Relaxed surfaces of Cu2HgSnS4 (I-42m)

Miller indices refer to the conventional cell with roughly a = 5.6 Å, c = 11.1 Å. A slab's termination, or an adsorbate's site, needn't be the most stable one. Unless it was free, the lattice is the bulk crystal's, which may come from another functional.

A (001) slab (6 Cu, 3 Hg, 12 S and 3 Sn atoms), relaxed in r2SCAN:
24
Lattice="5.587 0 0 0 5.587 0 0 0 30.6738" pbc="T T F"
Cu 0 2.793 8.217
S 1.579 1.38 8.305
S 4.008 4.207 8.305
Hg 0 0 9.828
Sn 2.793 2.793 9.884
S 4.138 1.445 11.416
S 1.449 4.142 11.416
Cu 2.793 0 12.611
Cu 0 2.793 12.596
S 1.339 1.342 13.795
S 4.248 4.245 13.795
Sn 0 0 15.337
Hg 2.793 2.793 15.337
S 4.248 1.342 16.879
S 1.339 4.245 16.879
Cu 2.793 0 18.063
Cu 0 2.793 18.078
S 1.449 1.445 19.257
S 4.138 4.142 19.257
Hg 0 0 20.846
Sn 2.793 2.793 20.79
S 4.008 1.38 22.369
S 1.579 4.207 22.369
Cu 0 2.793 22.456

A (001) slab (6 Cu, 3 Hg, 12 S and 3 Sn atoms), relaxed in r2SCAN with the first 8 atoms held:
24
Lattice="5.587 0 0 0 5.587 0 0 0 29.1313" pbc="T T F"
S 4.135 1.452 12.605
S 1.452 4.135 12.605
Cu 2.793 0 13.794
Cu 0 2.793 13.794
S 1.341 1.341 14.984
S 4.246 4.246 14.984
Sn 0 0 16.527
Hg 2.793 2.793 16.527
S 4.841 0.746 7.315
S 0.746 4.841 7.315
Cu 2.793 0 8.211
Cu 0 2.793 8.211
S 1.515 1.515 9.509
S 4.072 4.072 9.509
Hg 0 0 10.986
Sn 2.793 2.793 11.096
S 4.243 1.344 18.062
S 1.344 4.243 18.062
Cu 2.793 0 19.29
Cu 0 2.793 19.29
S 1.501 1.501 20.387
S 4.086 4.086 20.387
Sn 2.793 2.793 22.067
Hg 0 0 22.19

A (112) slab (8 Cu, 4 Hg, 16 S and 4 Sn atoms), relaxed in r2SCAN with the first 16 atoms held:
32
Lattice="6.7431 0 0 0 7.9012 0 0 0 24.7884" pbc="T T F"
Sn 4.429 0 10.342
Cu 1.057 1.975 10.342
Hg 4.429 3.951 10.342
Cu 1.057 5.926 10.342
S 2.067 0 10.975
S 1.975 3.951 11.102
S 5.679 1.897 11.245
S 5.679 6.004 11.245
Hg 2.114 0 13.543
Cu 5.486 1.975 13.543
Sn 2.114 3.951 13.543
Cu 5.486 5.926 13.543
S 6.496 3.951 14.176
S 6.404 0 14.304
S 3.364 2.054 14.447
S 3.364 5.847 14.447
Sn 0.065 3.951 6.538
Hg 0.254 0 7.704
S 4.53 3.951 7.72
Cu 3.424 2.035 7.754
Cu 3.424 5.866 7.754
S 4.362 0 7.861
S 1.223 2.197 8.037
S 1.223 5.704 8.037
Sn 6.479 0 16.784
Cu 3.187 1.979 16.789
Cu 3.187 5.922 16.789
Hg 6.321 3.951 17.049
S 4.142 0 17.429
S 1 1.907 17.545
S 3.926 3.951 17.514
S 1 5.995 17.545

A (110) slab (6 Cu, 3 Hg, 12 S and 3 Sn atoms), relaxed in r2SCAN with the first 8 atoms held:
24
Lattice="6.7431 0 0 -2.114 6.4031 0 0 0 24.2351" pbc="T T F"
S 5.493 0.904 11.091
Cu 3.372 0 11.169
Cu -1.057 3.202 11.169
S 1.064 4.105 11.248
Hg 0 0 13.144
S 2.453 0.761 13.144
Sn 2.315 3.202 13.144
S 4.676 3.835 13.144
S 0.842 4.266 6.954
S 5.5 0.899 7.267
Cu -0.791 3.039 7.711
Cu 1.496 6.202 7.711
Hg 2.099 3.357 8.86
Sn 6.718 0.018 9.152
S 2.315 0.761 9.273
S 4.632 3.966 9.273
Cu -0.972 3.197 15.11
S 1.17 4.029 15.102
Cu 1.288 6.324 15.11
S 5.496 0.901 15.157
S 2.254 0.447 17.032
Hg 3.051 2.669 16.968
S 4.912 4.123 17.032
Sn 6.492 0.182 17.423
